Relaxed point defects in Mg3BeSe4 (I-42m)

Each is one defect in a periodic cell, named by the atoms that it adds and removes. Nearby atoms may have rearranged, and its site needn't be the most stable one. Unless it was free, the lattice is the bulk crystal's, which may come from another functional.

One Se vacancy (Be6Mg18Se23, charge +2), loosely relaxed in r2SCAN:
47
Lattice="2.8837 -8.6511 -5.7115 2.8837 8.6511 -5.7115 8.6511 -2.8837 5.7115" pbc="T T T"
Mg 5.768 -2.938 -8.558
Se 4.485 -1.276 -7.065
Se 7.081 -4.486 -7.049
Se 10.138 -1.284 -6.998
Se 4.509 4.378 -7.012
Be 5.762 -5.777 -5.76
Mg 8.616 -2.945 -5.701
Be 5.401 -0.361 -5.343
Se 4.396 7.015 -4.451
Se 7.087 -7.047 -4.414
Se 10.233 -4.459 -4.387
Se 4.498 -4.408 -4.438
Se 12.791 -1.37 -4.447
Se 7.076 -1.305 -4.379
Se 4.453 1.303 -4.373
Se 10.253 1.303 -4.361
Se 7.071 4.475 -4.361
Mg 6.066 -8.951 -3.226
Mg 2.603 -5.457 -3.247
Mg 8.688 -5.791 -2.862
Mg 5.755 -2.876 -2.812
Mg 11.478 -2.867 -2.84
Mg 2.845 0 -2.823
Mg 8.644 0.025 -2.823
Mg 5.798 2.858 -2.828
Mg 11.583 2.881 -2.784
Mg 8.644 5.794 -2.77
Se 7.426 -4.137 -1.379
Se 9.957 -7.364 -1.317
Se 4.19 -1.561 -1.303
Se 9.957 -1.549 -1.306
Se 1.554 1.579 -1.314
Se 7.364 1.587 -1.308
Se 9.955 4.171 -1.328
Mg 11.52 -5.739 -0.066
Be 8.636 -8.638 -0.03
Be 2.908 -2.894 -0.032
Be 8.678 -2.848 0.016
Mg 5.815 0.013 -0.025
Mg 11.501 -0.008 0.016
Be 8.661 2.886 0.021
Mg 6.185 -5.355 0.382
Se 9.964 -4.211 1.324
Se 7.312 -1.6 1.337
Se 9.952 1.569 1.331
Mg 8.641 -0.016 2.841
Mg 8.642 -2.894 5.658

One Se vacancy (Be6Mg18Se23, charge -2), loosely relaxed in r2SCAN:
47
Lattice="2.8837 -8.6511 -5.7115 2.8837 8.6511 -5.7115 8.6511 -2.8837 5.7115" pbc="T T T"
Mg 5.797 0.013 -11.348
Mg 5.789 -2.839 -8.584
Mg 5.883 2.174 -7.86
Se 7.072 -4.456 -7.055
Se 10.199 -1.307 -7.063
Se 4.278 -1.518 -7.017
Se 4.571 4.454 -7.007
Be 5.458 0.169 -6.057
Mg 2.942 2.911 -5.759
Be 5.761 -5.758 -5.667
Mg 8.617 -2.842 -5.735
Be 11.526 -0.057 -5.687
Mg 2.842 -3.082 -5.589
Be 5.804 5.793 -5.648
Se 6.988 -1.181 -4.575
Se 7.125 -7.095 -4.454
Se 7.161 4.377 -4.476
Se 10.209 -4.436 -4.414
Se 4.378 1.315 -4.355
Se 10.238 1.319 -4.404
Se 4.433 -4.604 -4.259
Se 12.896 -1.294 -4.343
Se 4.555 7.2 -4.256
Mg 5.763 -2.841 -2.981
Mg 8.618 -0.006 -2.954
Mg 8.594 -5.747 -2.862
Mg 5.772 2.895 -2.905
Mg 11.589 -2.882 -2.845
Mg 2.848 -0.001 -2.826
Mg 11.576 2.822 -2.831
Mg 5.692 -8.16 -2.474
Se 7.413 -4.028 -1.392
Se 9.99 -1.519 -1.362
Se 7.36 1.583 -1.362
Se 9.898 -7.363 -1.338
Se 4.221 -1.557 -1.336
Se 1.549 1.588 -1.318
Se 10.006 4.205 -1.316
Mg 5.822 -5.929 -0.431
Be 8.703 -2.831 -0.025
Mg 5.797 0.003 -0.026
Be 8.655 2.91 -0.015
Se 9.957 -4.211 1.33
Se 7.371 -1.553 1.328
Se 9.982 1.593 1.29
Mg 5.76 -2.901 2.828
Mg 8.659 0.047 2.862

One Se vacancy (Be6Mg18Se23, charge -1, atomic moments summing to 0.3 μB), relaxed in r2SCAN:
47
Lattice="2.8837 -8.6511 -5.7115 2.8837 8.6511 -5.7115 8.6511 -2.8837 5.7115" pbc="T T T"
Mg 5.793 0.003 -11.361
Mg 5.789 -2.862 -8.583
Mg 8.462 0.374 -8.227
Mg 6.034 2.468 -8.14
Se 7.071 -4.471 -7.048
Se 4.35 -1.42 -7.04
Se 10.186 -1.278 -7.04
Se 4.547 4.43 -7.034
Be 5.613 -0.004 -5.857
Be 5.764 -5.773 -5.666
Mg 8.629 -2.868 -5.742
Be 11.537 -0.028 -5.674
Mg 2.861 -3.002 -5.637
Se 7.018 -1.236 -4.511
Se 7.137 4.39 -4.47
Se 7.069 -7.1 -4.384
Se 10.206 -4.45 -4.416
Se 4.44 1.318 -4.432
Se 10.205 1.33 -4.424
Se 4.426 -4.56 -4.298
Se 12.904 -1.291 -4.307
Se 4.534 7.161 -4.28
Mg 8.622 -5.767 -2.862
Mg 5.767 -2.874 -2.921
Mg 11.534 -2.886 -2.871
Mg 2.885 0.013 -2.862
Mg 8.618 0.015 -2.915
Mg 5.775 2.891 -2.898
Se 7.401 -4.097 -1.368
Se 9.969 -1.527 -1.357
Se 9.935 -7.364 -1.325
Se 4.213 -1.557 -1.34
Se 1.572 1.573 -1.318
Se 7.334 1.578 -1.338
Se 9.989 4.205 -1.321
Mg 5.754 -5.891 -0.347
Be 2.912 -2.869 0.035
Be 8.679 -2.845 -0.017
Mg 5.758 0.008 0.015
Mg 11.553 0.037 -0.041
Be 8.652 2.902 -0.017
Se 9.97 -4.192 1.315
Se 7.354 -1.56 1.325
Se 9.97 1.588 1.303
Mg 8.683 -5.801 2.849
Mg 5.745 -2.884 2.834
Mg 8.663 0.013 2.863

One Se vacancy (Be6Mg18Se23, charge -3, atomic moments summing to 0.3 μB), loosely relaxed in r2SCAN:
47
Lattice="2.8837 -8.6511 -5.7115 2.8837 8.6511 -5.7115 8.6511 -2.8837 5.7115" pbc="T T T"
Mg 5.889 0.119 -11.082
Mg 5.805 -2.854 -8.587
Mg 5.913 2.03 -7.956
Se 10.125 -1.242 -7.126
Se 4.599 4.404 -7.096
Se 7.105 -4.44 -7.042
Se 4.293 -1.524 -7.008
Be 5.376 0.258 -6.032
Mg 3.037 2.853 -5.797
Be 5.777 -5.74 -5.672
Mg 8.644 -2.806 -5.732
Be 11.431 -0.001 -5.73
Be 5.839 5.668 -5.699
Mg 2.846 -3.082 -5.589
Se 7.015 -1.169 -4.552
Se 7.157 -7.08 -4.477
Se 10.247 -4.4 -4.399
Se 12.765 -1.212 -4.384
Se 10.19 1.387 -4.418
Se 7.203 4.343 -4.449
Se 4.456 -4.574 -4.288
Se 4.608 7.013 -4.342
Se 4.343 1.292 -4.241
Mg 5.794 -2.843 -2.999
Mg 8.639 0.011 -2.951
Mg 8.613 -5.725 -2.883
Mg 5.792 2.899 -2.886
Mg 11.641 -2.828 -2.803
Mg 2.804 -0.038 -2.751
Mg 11.547 2.844 -2.794
Mg 8.637 5.763 -2.835
Mg 5.494 -8.188 -2.702
Se 9.896 -7.341 -1.358
Se 7.397 -4.064 -1.385
Se 4.249 -1.594 -1.337
Se 9.976 -1.523 -1.342
Se 1.532 1.6 -1.281
Se 7.392 1.598 -1.338
Se 10.057 4.283 -1.231
Mg 5.683 -5.995 -0.474
Be 8.684 -2.848 -0.024
Mg 5.808 -0.002 -0.036
Be 8.704 2.938 0.005
Se 9.947 -4.218 1.339
Se 7.365 -1.559 1.339
Se 10.019 1.561 1.276
Mg 8.668 0.046 2.864

One Mg vacancy (Be6Mg17Se24, charge -2), relaxed in r2SCAN:
47
Lattice="2.8837 -8.6511 -5.7115 2.8837 8.6511 -5.7115 8.6511 -2.8837 5.7115" pbc="T T T"
Mg 5.809 -2.852 -8.667
Mg 8.592 -0.064 -8.665
Mg 5.714 2.833 -8.662
Se 7.1 -4.422 -7.06
Se 4.46 -1.315 -7.066
Se 10.216 -1.271 -7.067
Se 7.073 1.304 -7.073
Se 4.478 4.416 -7.052
Be 5.767 -5.772 -5.785
Mg 8.686 -2.865 -5.751
Mg 2.89 -2.873 -5.714
Be 5.768 0.002 -5.745
Be 11.546 -0.006 -5.661
Mg 8.64 2.865 -5.726
Be 5.745 5.753 -5.663
Se 12.825 -1.304 -4.457
Se 4.459 7.052 -4.47
Se 7.082 -7.069 -4.391
Se 10.207 -4.46 -4.399
Se 4.471 -4.441 -4.398
Se 7.094 -1.306 -4.407
Se 4.452 1.286 -4.398
Se 10.215 1.344 -4.379
Se 7.11 4.432 -4.386
Mg 8.659 -5.775 -2.863
Mg 5.771 -2.878 -2.868
Mg 11.586 -2.841 -2.94
Mg 8.662 0.009 -2.854
Mg 5.766 2.878 -2.866
Mg 2.842 0.038 -2.783
Mg 11.491 2.924 -2.765
Mg 8.693 5.705 -2.771
Se 9.964 -7.32 -1.319
Se 7.342 -4.197 -1.326
Se 4.207 -1.595 -1.327
Se 9.967 -1.595 -1.331
Se 7.294 1.524 -1.319
Se 1.601 1.582 -1.276
Se 9.941 4.166 -1.258
Be 8.655 -2.887 0.019
Mg 5.746 -0.037 0.033
Mg 11.534 0.003 -0.005
Be 8.659 2.88 -0.049
Se 9.962 -4.2 1.342
Se 9.933 1.535 1.325
Se 7.343 -1.594 1.35
Mg 8.702 -0.054 2.935

One Be vacancy (Be5Mg18Se24, charge -2), relaxed in r2SCAN:
47
Lattice="2.8837 -8.6511 -5.7115 2.8837 8.6511 -5.7115 8.6511 -2.8837 5.7115" pbc="T T T"
Mg 5.751 -0.005 -11.367
Mg 5.701 -2.872 -8.553
Se 4.379 -1.373 -7.111
Se 7.156 1.381 -7.107
Se 7.066 -4.434 -7.03
Se 10.223 -1.315 -7.045
Se 4.462 4.454 -7.03
Mg 8.632 2.848 -5.754
Be 5.761 -5.734 -5.717
Mg 8.609 -2.852 -5.668
Be 11.52 -0.01 -5.707
Mg 2.928 2.849 -5.652
Se 7.105 -7.078 -4.438
Se 10.208 -4.473 -4.438
Se 4.45 -4.433 -4.408
Se 12.821 -1.305 -4.37
Se 10.228 1.303 -4.376
Se 7.084 4.455 -4.385
Se 4.463 7.066 -4.378
Se 7.149 -1.377 -4.318
Se 4.395 1.372 -4.31
Mg 5.761 -8.592 -2.85
Mg 8.648 -5.76 -2.87
Mg 5.83 -2.88 -2.874
Mg 8.657 -0.081 -2.865
Mg 2.899 0.056 -2.856
Mg 5.705 2.878 -2.868
Mg 11.546 2.866 -2.852
Mg 8.642 5.767 -2.858
Mg 2.942 -5.776 -2.843
Mg 11.527 -2.947 -2.843
Se 7.359 1.575 -1.361
Se 9.941 -7.35 -1.326
Se 7.365 -4.21 -1.289
Se 4.196 -1.586 -1.328
Se 9.991 -1.582 -1.29
Se 1.531 1.57 -1.284
Se 9.969 4.198 -1.322
Mg 11.553 -5.733 -0.062
Mg 5.786 -0.001 -0.054
Be 2.889 -2.884 0.002
Be 8.684 -2.891 0.007
Be 8.636 2.868 -0.015
Se 9.963 -4.201 1.349
Se 7.342 -1.571 1.319
Se 9.947 1.559 1.283
Mg 8.656 0.011 2.856

One Be vacancy (Be5Mg18Se24, charge -1, atomic moments summing to 0.6 μB), relaxed in r2SCAN:
47
Lattice="2.8837 -8.6511 -5.7115 2.8837 8.6511 -5.7115 8.6511 -2.8837 5.7115" pbc="T T T"
Mg 5.757 -0.003 -11.39
Mg 5.699 -2.853 -8.563
Mg 5.803 2.849 -8.551
Se 4.4 -1.355 -7.058
Se 7.171 1.357 -7.08
Se 7.053 -4.435 -7.045
Se 10.226 -1.307 -7.048
Se 4.468 4.445 -7.03
Be 5.759 -5.744 -5.72
Mg 8.621 -2.853 -5.733
Be 11.53 -0.01 -5.71
Mg 2.927 2.846 -5.694
Be 5.764 5.761 -5.697
Se 7.097 -7.073 -4.44
Se 4.437 -4.453 -4.406
Se 10.198 -4.462 -4.437
Se 12.823 -1.317 -4.373
Se 10.243 1.316 -4.389
Se 7.089 4.456 -4.386
Se 4.458 7.071 -4.381
Se 7.156 -1.351 -4.276
Se 4.402 1.338 -4.276
Mg 5.771 -8.604 -2.868
Mg 8.647 -5.77 -2.877
Mg 11.541 -2.961 -2.852
Mg 5.745 -2.893 -2.857
Mg 2.863 0.007 -2.831
Mg 8.701 0 -2.834
Mg 5.75 2.894 -2.85
Mg 11.549 2.872 -2.847
Se 9.94 -7.354 -1.333
Se 7.362 -4.184 -1.33
Se 4.183 -1.583 -1.308
Se 9.99 -1.594 -1.313
Se 1.54 1.578 -1.3
Se 7.355 1.578 -1.34
Se 9.969 4.194 -1.323
Mg 11.532 -5.747 -0.057
Mg 5.769 -5.78 -0.036
Be 8.672 -2.886 0
Mg 5.782 -0.001 -0.033
Be 8.643 2.878 -0.017
Se 9.952 -4.203 1.332
Se 7.343 -1.575 1.312
Se 9.957 1.559 1.286
Mg 8.651 0.008 2.848
Mg 5.767 -2.883 2.854

One interstitial Se atom (Be6Mg18Se25, charge -2), loosely relaxed in r2SCAN:
49
Lattice="2.8837 -8.6511 -5.7115 2.8837 8.6511 -5.7115 8.6511 -2.8837 5.7115" pbc="T T T"
Mg 5.731 -2.823 -8.676
Se 6.998 -4.355 -7.132
Se 4.521 -1.252 -7.058
Se 7.192 1.318 -6.992
Se 4.461 4.459 -6.982
Se 10.069 -1.484 -6.548
Be 5.511 -5.569 -5.894
Be 5.818 0.039 -5.704
Mg 3.011 -2.765 -5.619
Be 11.567 0.008 -5.576
Mg 8.493 -3.058 -5.468
Se 6.716 -6.847 -4.74
Se 4.484 1.365 -4.394
Se 4.497 7.153 -4.38
Se 10.181 -4.654 -4.315
Se 4.435 -4.35 -4.316
Se 6.987 -1.304 -4.28
Se 12.942 -1.325 -4.319
Se 10.245 1.362 -4.269
Se 7.124 4.535 -4.349
Se 8.557 -8.756 -3.238
Mg 11.57 -2.977 -2.976
Mg 8.573 -6.195 -2.943
Mg 6.021 -8.635 -2.833
Mg 2.953 -5.759 -2.796
Mg 8.655 -0.024 -2.838
Mg 2.886 0.113 -2.816
Mg 5.774 2.964 -2.843
Mg 5.791 -2.914 -2.72
Se 7.446 -4.4 -1.47
Se 10.074 -1.644 -1.459
Se 1.381 1.703 -1.516
Se 7.323 1.576 -1.35
Se 4.149 -1.557 -1.325
Se 9.953 4.276 -1.315
Se 10.099 -7.223 -0.999
Be 8.86 -3.119 -0.193
Be 2.888 -2.848 0.041
Mg 5.725 -0.005 0.019
Mg 11.495 -0.027 -0.021
Mg 0.065 0.073 -0.035
Be 8.641 2.885 -0.031
Mg 5.84 -5.714 0.06
Se 7.573 -1.906 0.933
Se 9.903 1.54 1.287
Se 10.087 -4.19 1.373
Mg 8.269 -0.038 2.691
Mg 8.697 -5.688 2.902
Mg 5.806 -2.626 2.868

One interstitial Se atom (Be6Mg18Se25, charge -1, atomic moments summing to 0.7 μB), relaxed in r2SCAN:
49
Lattice="2.8837 -8.6511 -5.7115 2.8837 8.6511 -5.7115 8.6511 -2.8837 5.7115" pbc="T T T"
Mg 5.786 -2.863 -8.639
Mg 8.758 -0.022 -8.461
Mg 5.835 2.874 -8.5
Se 7.032 -4.439 -7.065
Se 4.526 -1.268 -7.078
Se 4.469 4.444 -6.969
Se 7.116 1.308 -6.897
Se 10.146 -1.4 -6.694
Be 5.48 -5.581 -5.855
Mg 2.925 -8.609 -5.722
Be 5.78 0.015 -5.653
Mg 8.568 -3.008 -5.554
Be 11.575 -0.001 -5.59
Se 4.264 -4.281 -4.417
Se 4.466 1.332 -4.358
Se 4.512 7.131 -4.39
Se 10.186 -4.614 -4.346
Se 7.031 -1.343 -4.3
Se 12.921 -1.322 -4.324
Se 10.29 1.356 -4.307
Se 7.13 4.53 -4.333
Se 6.345 -6.492 -4.108
Mg 8.595 -6.052 -2.889
Mg 11.564 -2.955 -2.948
Mg 8.726 -0.038 -2.901
Mg 5.789 2.924 -2.852
Mg 5.787 -3.025 -2.841
Mg 2.913 0.055 -2.798
Se 4.204 -1.641 -1.375
Se 10.052 -1.639 -1.392
Se 7.404 1.563 -1.404
Se 1.451 1.652 -1.445
Se 7.455 -4.293 -1.347
Se 9.937 4.291 -1.334
Se 10.02 -7.312 -1.133
Mg 6.16 -0.4 -0.308
Mg 11.541 -5.621 -0.072
Be 8.878 -3.091 -0.082
Be 2.917 -2.878 0.039
Mg 11.521 -0.028 0.008
Be 8.677 2.899 -0.036
Mg 5.833 -5.727 0.074
Se 7.65 -1.887 1.194
Se 9.933 1.567 1.296
Se 10.089 -4.237 1.394
Se 5.416 0.14 1.933
Mg 8.374 0.036 2.731
Mg 5.745 -2.577 2.844
Mg 8.688 -5.716 2.94

One interstitial Mg atom (Be6Mg19Se24, charge +2), loosely relaxed in r2SCAN:
49
Lattice="2.8837 -8.6511 -5.7115 2.8837 8.6511 -5.7115 8.6511 -2.8837 5.7115" pbc="T T T"
Mg 5.782 -0.008 -11.381
Mg 5.846 -2.848 -8.472
Mg 8.622 -0.002 -8.544
Se 4.503 4.49 -7.074
Se 7.099 -4.502 -7.026
Se 4.431 -1.308 -7.044
Se 10.221 -1.291 -7.022
Se 7.058 1.316 -7.032
Be 5.759 -5.755 -5.68
Mg 2.875 -2.861 -5.687
Mg 8.665 -2.901 -5.739
Be 5.777 -0.011 -5.75
Mg 3.133 2.87 -5.737
Se 7.047 -1.363 -4.457
Se 10.224 -4.469 -4.394
Se 4.453 -4.439 -4.415
Se 12.85 -1.285 -4.41
Se 4.495 1.249 -4.366
Se 10.248 1.36 -4.433
Se 7.101 4.466 -4.401
Se 4.461 7.051 -4.376
Se 7.032 -7.035 -4.327
Mg 8.644 -0.003 -3.111
Mg 2.912 -5.764 -2.886
Mg 5.753 -2.889 -2.878
Mg 11.613 -2.916 -2.947
Mg 2.865 -0.008 -2.851
Mg 5.728 2.927 -2.932
Mg 8.648 -5.753 -2.841
Mg 8.579 5.733 -2.777
Se 9.983 -1.55 -1.362
Se 9.935 -7.292 -1.283
Se 7.336 -4.165 -1.341
Se 4.165 -1.602 -1.348
Se 1.613 1.536 -1.268
Se 7.323 1.545 -1.348
Se 9.977 4.199 -1.313
Be 8.65 -8.639 -0.002
Mg 5.766 -5.757 -0.043
Be 8.64 -2.982 -0.004
Be 2.887 -2.88 0.006
Mg 5.517 0.015 0.019
Mg 8.656 -0.005 0.002
Be 8.663 2.984 -0.001
Se 9.943 -4.171 1.327
Se 10.004 1.539 1.349
Se 7.311 -1.539 1.357
Mg 8.653 -5.761 2.852
Mg 8.66 0.004 3.105

One interstitial Be atom (Be7Mg18Se24, charge +1, atomic moments summing to 0.3 μB), loosely relaxed in r2SCAN:
49
Lattice="2.8837 -8.6511 -5.7115 2.8837 8.6511 -5.7115 8.6511 -2.8837 5.7115" pbc="T T T"
Mg 5.763 -0.018 -11.396
Mg 8.607 -0.017 -8.564
Mg 5.775 -2.823 -8.433
Se 4.278 -1.173 -7.175
Se 10.237 -1.272 -7.056
Se 7.047 1.327 -7.056
Se 4.493 4.461 -7.05
Se 7.14 -4.446 -7
Be 5.675 0.023 -5.804
Be 5.778 -5.723 -5.698
Be 5.758 5.749 -5.686
Mg 8.741 -2.81 -5.569
Mg 3.125 2.914 -5.599
Se 10.23 -4.63 -4.486
Se 6.912 -1.325 -4.511
Se 7.027 -7.048 -4.355
Se 4.447 -4.411 -4.428
Se 12.869 -1.271 -4.449
Se 10.232 1.344 -4.434
Se 7.112 4.45 -4.378
Se 4.417 7.024 -4.375
Se 4.526 1.281 -4.306
Mg 8.859 -0.386 -3.192
Mg 11.283 -2.743 -3.12
Mg 2.9 -5.76 -2.909
Mg 8.64 -5.755 -2.856
Mg 5.744 -2.862 -2.87
Mg 11.521 2.843 -2.851
Mg 2.882 -0.002 -2.829
Mg 5.826 2.881 -2.817
Mg 8.607 5.78 -2.814
Se 7.503 1.311 -1.369
Se 9.947 -7.268 -1.292
Se 7.364 -4.13 -1.326
Se 4.17 -1.595 -1.294
Se 1.603 1.557 -1.276
Se 9.963 4.187 -1.346
Se 9.982 -1.464 -1.042
Be 8.671 2.86 -0.083
Be 8.655 -8.619 -0.011
Mg 5.774 -5.765 -0.041
Mg 11.537 -5.683 -0.011
Mg 5.612 0.043 -0.004
Be 8.661 -2.944 0.076
Be 8.718 -0.028 0.051
Se 7.383 -1.432 1.308
Se 9.929 1.48 1.284
Se 9.944 -4.191 1.382
Mg 8.66 0.031 3.065

Se in place of one Mg atom (Be6Mg17Se25, charge -2), loosely relaxed in r2SCAN:
48
Lattice="2.8837 -8.6511 -5.7115 2.8837 8.6511 -5.7115 8.6511 -2.8837 5.7115" pbc="T T T"
Se 5.325 0.404 -10.138
Mg 5.816 2.609 -8.692
Mg 5.791 -2.873 -8.616
Se 10.203 -1.253 -7.172
Se 7.157 -4.422 -7.057
Se 4.557 4.361 -7.093
Se 7.141 1.273 -6.956
Se 4.49 -1.426 -6.91
Be 5.802 -5.77 -5.826
Mg 8.741 -2.847 -5.771
Be 5.77 5.712 -5.754
Mg 2.861 -2.964 -5.659
Be 5.82 -0.046 -5.677
Mg 2.942 2.853 -5.742
Se 10.283 -4.449 -4.457
Se 7.09 -7.078 -4.436
Se 4.471 -4.535 -4.4
Se 7.153 -1.353 -4.375
Se 4.502 1.27 -4.389
Se 10.098 1.463 -4.446
Se 7.086 4.483 -4.376
Se 4.504 6.956 -4.436
Se 12.231 -0.738 -4.176
Mg 5.649 -8.657 -2.993
Mg 8.673 -5.727 -2.958
Mg 11.8 -2.987 -2.956
Mg 5.764 -2.914 -2.91
Mg 8.743 -0.041 -2.85
Mg 5.807 2.862 -2.864
Mg 2.863 0.02 -2.844
Mg 11.546 2.85 -2.81
Mg 8.732 5.717 -2.823
Se 9.957 -7.3 -1.422
Se 7.362 -4.189 -1.377
Se 4.207 -1.614 -1.372
Se 1.662 1.632 -1.396
Se 9.928 4.08 -1.389
Se 10.049 -1.672 -1.337
Se 7.326 1.474 -1.341
Be 8.449 -8.447 -0.202
Be 8.683 2.847 -0.102
Mg 5.708 -5.656 -0.043
Be 8.693 -2.9 -0.015
Mg 5.75 -0.059 -0.009
Se 9.964 -4.233 1.327
Se 7.368 -1.6 1.295
Se 9.984 1.539 1.272
Mg 8.721 -0.041 2.844

Se in place of one Mg atom (Be6Mg17Se25, charge +1, atomic moments summing to 0.6 μB), relaxed in r2SCAN:
48
Lattice="2.8837 -8.6511 -5.7115 2.8837 8.6511 -5.7115 8.6511 -2.8837 5.7115" pbc="T T T"
Mg 5.764 -2.914 -8.561
Se 7.092 -4.466 -7.025
Se 4.475 -1.315 -7.04
Se 10.216 -1.307 -7.033
Se 7.097 1.272 -6.971
Se 4.366 4.512 -6.894
Be 5.849 -5.86 -5.771
Mg 8.66 -2.886 -5.701
Be 5.748 -0.011 -5.69
Se 4.559 -4.391 -4.519
Se 12.793 -1.371 -4.499
Se 7.094 -7.098 -4.39
Se 10.248 -4.446 -4.392
Se 7.075 -1.321 -4.39
Se 4.462 1.29 -4.365
Se 10.227 1.299 -4.381
Se 7.096 4.446 -4.358
Se 4.473 7.048 -4.363
Se 2.641 -5.466 -3.17
Mg 5.761 -8.643 -2.857
Mg 8.665 -5.762 -2.876
Mg 11.503 2.903 -2.86
Mg 5.813 -2.864 -2.794
Mg 11.517 -2.916 -2.798
Mg 2.898 -0.03 -2.85
Mg 8.64 -0.003 -2.85
Mg 5.779 2.867 -2.845
Se 9.963 -7.342 -1.333
Se 7.359 -4.219 -1.315
Se 4.201 -1.591 -1.302
Se 9.943 -1.589 -1.32
Se 1.589 1.56 -1.335
Se 7.352 1.573 -1.312
Se 9.961 4.205 -1.298
Be 8.594 -8.592 -0.062
Mg 11.491 -5.719 -0.053
Mg 5.773 -5.757 0.016
Be 8.647 -2.898 0.011
Mg 0.092 -0.067 -0.04
Mg 5.795 -0.012 0.006
Be 8.658 2.878 0.008
Be 2.962 -2.865 0.074
Mg 11.484 -0.081 0.069
Se 9.961 -4.202 1.334
Se 7.351 -1.589 1.325
Se 9.957 1.568 1.328
Mg 8.651 -0.011 2.85
Mg 5.781 -2.874 2.868

Se in place of one Mg atom (Be6Mg17Se25, charge -1, atomic moments summing to 0.6 μB), relaxed in r2SCAN:
48
Lattice="2.8837 -8.6511 -5.7115 2.8837 8.6511 -5.7115 8.6511 -2.8837 5.7115" pbc="T T T"
Se 5.369 -0.094 -10.41
Mg 5.738 -2.871 -8.592
Se 7.129 -4.413 -7.055
Se 10.214 -1.244 -7.107
Se 7.072 1.279 -7.081
Se 4.488 4.423 -7.071
Se 4.465 -1.382 -6.927
Be 5.799 -5.773 -5.83
Mg 8.696 -2.845 -5.757
Be 5.792 -0.013 -5.702
Mg 2.899 2.858 -5.728
Se 7.094 -7.084 -4.449
Se 4.48 -4.498 -4.416
Se 10.223 -4.463 -4.436
Se 7.134 -1.302 -4.396
Se 4.502 1.309 -4.406
Se 10.177 1.424 -4.4
Se 7.143 4.45 -4.401
Se 4.598 6.852 -4.36
Se 12.466 -0.997 -4.249
Mg 5.726 -8.657 -2.98
Mg 2.893 -5.808 -2.922
Mg 8.648 -5.761 -2.918
Mg 11.672 -3.012 -2.908
Mg 5.787 -2.894 -2.915
Mg 2.881 0.049 -2.85
Mg 8.723 -0.024 -2.852
Mg 5.789 2.902 -2.872
Se 9.964 -7.31 -1.378
Se 7.353 -4.194 -1.368
Se 4.219 -1.597 -1.382
Se 7.343 1.534 -1.361
Se 1.654 1.629 -1.385
Se 10.014 -1.645 -1.342
Se 9.909 4.171 -1.306
Be 8.532 -8.493 -0.12
Mg 5.745 -5.744 -0.071
Be 2.957 -2.957 -0.076
Be 8.67 -2.888 -0.017
Mg 5.773 -0.029 -0.034
Be 8.634 2.855 -0.035
Mg 11.505 -5.809 0.055
Se 9.961 -4.19 1.332
Se 7.364 -1.571 1.292
Se 9.955 1.56 1.281
Mg 8.661 -5.713 2.909
Mg 5.82 -2.86 2.865
Mg 8.714 -0.033 2.864

Mg in place of one Se atom (Be6Mg19Se23, charge +2), relaxed in r2SCAN:
48
Lattice="2.8837 -8.6511 -5.7115 2.8837 8.6511 -5.7115 8.6511 -2.8837 5.7115" pbc="T T T"
Mg 5.814 -2.903 -8.622
Se 7.091 -4.463 -7.089
Se 4.404 -1.357 -7.074
Se 10.139 -1.262 -7.057
Se 4.55 4.395 -7.056
Mg 6.751 1.137 -6.221
Be 5.787 -5.751 -5.771
Mg 8.665 -2.933 -5.779
Be 5.115 -0.654 -5.197
Se 4.51 -4.393 -4.465
Se 7.064 -1.239 -4.466
Se 7.075 -7.032 -4.439
Se 10.268 -4.422 -4.435
Se 12.869 -1.297 -4.417
Se 4.495 1.283 -4.438
Se 10.211 1.305 -4.419
Se 7.093 4.403 -4.436
Se 4.48 7.099 -4.415
Mg 2.987 -5.751 -2.978
Mg 8.712 -5.779 -2.951
Mg 5.751 -8.547 -2.922
Mg 11.509 -2.823 -2.898
Mg 5.767 -2.895 -2.838
Mg 2.815 -0.018 -2.795
Mg 8.66 0.054 -2.802
Mg 5.83 2.872 -2.805
Mg 8.629 5.794 -2.838
Se 7.512 -4.079 -1.459
Se 9.911 -7.388 -1.387
Se 9.979 4.182 -1.371
Se 4.215 -1.567 -1.339
Se 9.999 -1.524 -1.331
Se 1.564 1.604 -1.339
Se 7.348 1.568 -1.286
Mg 11.432 -5.858 -0.059
Be 8.636 -8.664 -0.042
Be 2.911 -2.883 -0.029
Be 8.714 -2.822 -0.007
Mg 5.771 -0.008 0.023
Mg 11.515 0.063 -0.044
Be 8.69 2.908 -0.02
Mg 6.157 -5.419 0.125
Se 9.987 -4.201 1.293
Se 7.338 -1.606 1.306
Se 9.971 1.592 1.308
Mg 8.649 -0.008 2.809
Mg 8.707 -5.795 2.862
Mg 8.649 -2.889 5.666

Mg in place of one Se atom (Be6Mg19Se23, charge +4), relaxed in r2SCAN:
48
Lattice="2.8837 -8.6511 -5.7115 2.8837 8.6511 -5.7115 8.6511 -2.8837 5.7115" pbc="T T T"
Mg 5.674 -2.881 -8.681
Se 4.432 -1.306 -7.082
Se 9.985 -1.184 -7.111
Se 6.921 -4.303 -7.009
Se 4.557 4.234 -7.05
Be 5.704 -5.777 -5.826
Mg 8.6 -2.864 -5.745
Mg 2.918 2.896 -5.623
Be 5.335 -0.423 -5.371
Se 7.118 -7.052 -4.606
Se 12.696 -1.38 -4.598
Se 4.362 6.959 -4.596
Se 10.208 -4.467 -4.548
Se 4.462 -4.448 -4.484
Se 7.116 -1.182 -4.38
Se 10.076 1.365 -4.438
Mg 7.389 1.607 -4.365
Se 7.119 4.295 -4.41
Se 4.573 1.323 -4.327
Mg 5.97 -8.875 -3.409
Mg 2.606 -5.589 -3.33
Mg 8.677 -5.819 -2.998
Mg 11.511 -2.948 -2.971
Mg 5.733 -2.944 -2.862
Mg 2.802 -0.084 -2.851
Mg 11.623 2.74 -2.721
Mg 8.52 5.881 -2.748
Mg 8.884 -0.17 -2.647
Mg 5.628 3.06 -2.597
Se 7.51 -4.109 -1.521
Se 7.368 1.54 -1.51
Se 9.922 4.167 -1.501
Se 9.893 -7.392 -1.422
Se 4.164 -1.651 -1.372
Se 1.545 1.585 -1.437
Se 10.191 -1.656 -1.224
Be 8.539 -8.616 -0.157
Mg 5.784 -0.059 -0.163
Mg 11.468 -5.827 -0.137
Be 2.901 -2.989 -0.112
Be 8.752 -2.88 -0.115
Be 8.651 2.896 -0.123
Mg 6.827 -4.688 0.8
Se 7.262 -1.718 1.226
Se 9.879 1.561 1.225
Se 9.879 -4.32 1.296
Mg 8.58 -0.053 2.747
Mg 8.616 -2.889 5.52
